Relaxed crystal structures

Rh4SiAs3 (Pm), relaxed in r2SCAN:
{"group": "Pm", "cell": {"a": 5.555, "b": 3.587, "c": 6.076, "beta": 89.97}, "sites": [["Rh", "1a", 0, 0, 0], ["Rh", "1a", 0.495, 0, 0.8869], ["Rh", "1b", 0.0044, 0.5, 0.4019], ["Rh", "1b", 0.4961, 0.5, 0.5043], ["Si", "1a", 0.1951, 0, 0.6115], ["As", "1a", 0.6913, 0, 0.2832], ["As", "1b", 0.3065, 0.5, 0.1109], ["As", "1b", 0.8144, 0.5, 0.7774]]}

KCd4As3 (R-3m), relaxed in r2SCAN:
{"group": "R-3m", "cell": {"a": 4.496, "c": 36.214}, "sites": [["K", "3a", 0, 0, 0], ["Cd", "6c", 0, 0, 0.1985], ["Cd", "6c", 0, 0, 0.4106], ["As", "3b", 0, 0, 0.5], ["As", "6c", 0, 0, 0.272]]}

NaNi4As3 (P4/mmm), relaxed in r2SCAN:
{"group": "P4/mmm", "cell": {"a": 3.944, "c": 7.637}, "sites": [["Na", "1a", 0, 0, 0], ["Ni", "4i", 0, 0.5, 0.3282], ["As", "1b", 0, 0, 0.5], ["As", "2h", 0.5, 0.5, 0.1687]]}

CaCu4As3 (P4/mmm), relaxed in r2SCAN:
{"group": "P4/mmm", "cell": {"a": 4.112, "c": 7.889}, "sites": [["Ca", "1a", 0, 0, 0], ["Cu", "4i", 0, 0.5, 0.3244], ["As", "1b", 0, 0, 0.5], ["As", "2h", 0.5, 0.5, 0.16]]}

CsZn4As3 (P4/mmm), relaxed in r2SCAN:
{"group": "P4/mmm", "cell": {"a": 4.171, "c": 10.708}, "sites": [["Cs", "1a", 0, 0, 0], ["Zn", "4i", 0, 0.5, 0.3473], ["As", "1b", 0, 0, 0.5], ["As", "2h", 0.5, 0.5, 0.2206]]}

NaZn4As3 (R-3m), relaxed in r2SCAN:
{"group": "R-3m", "cell": {"a": 4.134, "c": 32.785}, "sites": [["Na", "3a", 0, 0, 0], ["Zn", "6c", 0, 0, 0.1992], ["Zn", "6c", 0, 0, 0.4084], ["As", "3b", 0, 0, 0.5], ["As", "6c", 0, 0, 0.2737]]}

RbCd4As3 (R-3m), relaxed in r2SCAN:
{"group": "R-3m", "cell": {"a": 4.506, "c": 37.282}, "sites": [["Rb", "3a", 0, 0, 0], ["Cd", "6c", 0, 0, 0.1974], ["Cd", "6c", 0, 0, 0.4134], ["As", "3b", 0, 0, 0.5], ["As", "6c", 0, 0, 0.2687]]}

NaCd4As3 (R-3m), relaxed in r2SCAN:
{"group": "R-3m", "cell": {"a": 4.474, "c": 34.004}, "sites": [["Na", "3a", 0, 0, 0], ["Cd", "6c", 0, 0, 0.2009], ["Cd", "6c", 0, 0, 0.4043], ["As", "3b", 0, 0, 0.5], ["As", "6c", 0, 0, 0.2795]]}

Pd4PbAs3 (Imm2), relaxed in r2SCAN:
{"group": "Imm2", "cell": {"a": 3.837, "b": 12.144, "c": 6.315}, "sites": [["Pd", "4d", 0, 0.1227, 0], ["Pd", "4d", 0, 0.3413, 0.1327], ["Pb", "2a", 0, 0, 0.4218], ["As", "2b", 0, 0.5, 0.3739], ["As", "4d", 0, 0.2904, 0.7418]]}

NaRh4As3 (P4/mmm), relaxed in r2SCAN:
{"group": "P4/mmm", "cell": {"a": 4.044, "c": 8.172}, "sites": [["Na", "1a", 0, 0, 0], ["Rh", "4i", 0, 0.5, 0.3213], ["As", "1b", 0, 0, 0.5], ["As", "2h", 0.5, 0.5, 0.1611]]}

Pd4GeAs3 (Pm), relaxed in r2SCAN:
{"group": "Pm", "cell": {"a": 5.709, "b": 3.747, "c": 6.35, "beta": 89.73}, "sites": [["Pd", "1a", 0, 0, 0], ["Pd", "1a", 0.5063, 0, 0.909], ["Pd", "1b", 0.0192, 0.5, 0.4151], ["Pd", "1b", 0.5272, 0.5, 0.5054], ["Ge", "1a", 0.8142, 0, 0.6234], ["As", "1a", 0.3106, 0, 0.2888], ["As", "1b", 0.2148, 0.5, 0.7868], ["As", "1b", 0.7178, 0.5, 0.1241]]}
